Relaxed structures: LaSeCl

In LaSeCl, a fraction x of the Se atoms was replaced by Te. Every composition used one cell of 12 atoms with 4 of these sites, and the atoms and the lattice relaxed.

LaSeCl (Pmmn), relaxed in HSE06+D3(BJ) (our DFT code):
{"group": "Pmmn", "origin": 2, "cell": {"a": 4.714, "b": 5.14, "c": 6.999}, "sites": [["Cl", "2b", 0.25, 0.75, 0.4855], ["La", "2a", 0.25, 0.25, 0.7746], ["Se", "2b", 0.25, 0.75, 0.9713]]}

La4TeSe3Cl4 (Fmm2), unstable to distortion according to a learned potential, relaxed in rVV10 (our DFT code):
{"group": "Fmm2", "cell": {"a": 9.073, "b": 11.52, "c": 14.954}, "sites": [["Cl", "4a", 0, 0, 0.4677], ["Cl", "4a", 0, 0, 0.9761], ["Cl", "8b", 0.25, 0.25, 0.0284], ["La", "8c", 0, 0.2357, 0.1486], ["La", "8d", 0.2495, 0, 0.353], ["Se", "4a", 0, 0, 0.2199], ["Se", "8b", 0.25, 0.25, 0.2875], ["Te", "4a", 0, 0, 0.7013]]}

La4TeSe3Cl4 (Fmm2), unstable to distortion according to a learned potential, relaxed in HSE06+D3(BJ) (our DFT code) (doubtful: it relaxed to a cell whose proportions differ from the given one's by over 8%):
{"group": "Fmm2", "cell": {"a": 9.13, "b": 10.88, "c": 14.415}, "sites": [["Cl", "4a", 0, 0, 0.4781], ["Cl", "4a", 0, 0, 0.989], ["Cl", "8b", 0.25, 0.25, 0.0166], ["La", "8c", 0, 0.2337, 0.1405], ["La", "8d", 0.2482, 0, 0.3605], ["Se", "4a", 0, 0, 0.231], ["Se", "8b", 0.25, 0.25, 0.277], ["Te", "4a", 0, 0, 0.7128]]}

La2TeSeCl2 (Pmm2), relaxed in r2SCAN+D3(BJ) (our DFT code):
{"group": "Pmm2", "cell": {"a": 4.444, "b": 6.073, "c": 7.756}, "sites": [["Cl", "1b", 0, 0.5, 0.5944], ["Cl", "1c", 0.5, 0, 0.403], ["La", "1a", 0, 0, 0.1729], ["La", "1d", 0.5, 0.5, 0.8154], ["Se", "1c", 0.5, 0, 0.9037], ["Te", "1b", 0, 0.5, 0.1106]]}

La2TeSeCl2 (Pmm2), relaxed in rVV10 (our DFT code):
{"group": "Pmm2", "cell": {"a": 4.47, "b": 6.109, "c": 7.71}, "sites": [["Cl", "1b", 0, 0.5, 0.5862], ["Cl", "1c", 0.5, 0, 0.4118], ["La", "1a", 0, 0, 0.1778], ["La", "1d", 0.5, 0.5, 0.8107], ["Se", "1c", 0.5, 0, 0.9022], ["Te", "1b", 0, 0.5, 0.1112]]}

La2TeSeCl2 (Pmm2), relaxed in HSE06+D3(BJ) (our DFT code):
{"group": "Pmm2", "cell": {"a": 4.397, "b": 5.969, "c": 7.56}, "sites": [["Cl", "1b", 0, 0.5, 0.5805], ["Cl", "1c", 0.5, 0, 0.4181], ["La", "1a", 0, 0, 0.182], ["La", "1d", 0.5, 0.5, 0.8069], ["Se", "1c", 0.5, 0, 0.9066], ["Te", "1b", 0, 0.5, 0.1059]]}

La2TeSeCl2 (Pmm2), relaxed in LDA (CP2K):
{"group": "Pmm2", "cell": {"a": 4.372, "b": 5.99, "c": 7.543}, "sites": [["Cl", "1b", 0, 0.5, 0.5868], ["Cl", "1c", 0.5, 0, 0.4103], ["La", "1a", 0, 0, 0.1754], ["La", "1d", 0.5, 0.5, 0.8129], ["Se", "1c", 0.5, 0, 0.9016], ["Te", "1b", 0, 0.5, 0.113]]}

La4Te3SeCl4 (Fmm2), unstable to distortion according to a learned potential, relaxed in rVV10 (our DFT code):
{"group": "Fmm2", "cell": {"a": 8.974, "b": 12.382, "c": 15.602}, "sites": [["Cl", "4a", 0, 0, 0.0467], ["Cl", "4a", 0, 0, 0.5435], ["Cl", "8b", 0.25, 0.25, 0.4552], ["La", "8c", 0, 0.2373, 0.3443], ["La", "8d", 0.2491, 0, 0.1586], ["Se", "4a", 0, 0, 0.2947], ["Te", "4a", 0, 0, 0.8106], ["Te", "8b", 0.25, 0.25, 0.1942]]}

La4Te3SeCl4 (Fmm2), unstable to distortion according to a learned potential, relaxed in HSE06+D3(BJ) (our DFT code):
{"group": "Fmm2", "cell": {"a": 8.821, "b": 12.082, "c": 15.289}, "sites": [["Cl", "4a", 0, 0, 0.0435], ["Cl", "4a", 0, 0, 0.5392], ["Cl", "8b", 0.25, 0.25, 0.4587], ["La", "8c", 0, 0.2364, 0.3468], ["La", "8d", 0.2493, 0, 0.156], ["Se", "4a", 0, 0, 0.2918], ["Te", "4a", 0, 0, 0.8081], ["Te", "8b", 0.25, 0.25, 0.1972]]}

LaTeCl (Pmmn), relaxed in r2SCAN+D3(BJ) (our DFT code):
{"group": "Pmmn", "origin": 2, "cell": {"a": 4.49, "b": 6.282, "c": 7.94}, "sites": [["Cl", "2b", 0.25, 0.75, 0.394], ["La", "2a", 0.25, 0.25, 0.821], ["Te", "2b", 0.25, 0.75, 0.8848]]}

LaTeCl (Pmmn), relaxed in rVV10 (our DFT code):
{"group": "Pmmn", "origin": 2, "cell": {"a": 4.51, "b": 6.324, "c": 7.886}, "sites": [["Cl", "2b", 0.25, 0.75, 0.4021], ["La", "2a", 0.25, 0.25, 0.8168], ["Te", "2b", 0.25, 0.75, 0.8827]]}

LaTeCl (Pmmn), relaxed in HSE06+D3(BJ) (our DFT code):
{"group": "Pmmn", "origin": 2, "cell": {"a": 4.429, "b": 6.178, "c": 7.734}, "sites": [["Cl", "2b", 0.25, 0.75, 0.409], ["La", "2a", 0.25, 0.25, 0.8123], ["Te", "2b", 0.25, 0.75, 0.8878]]}
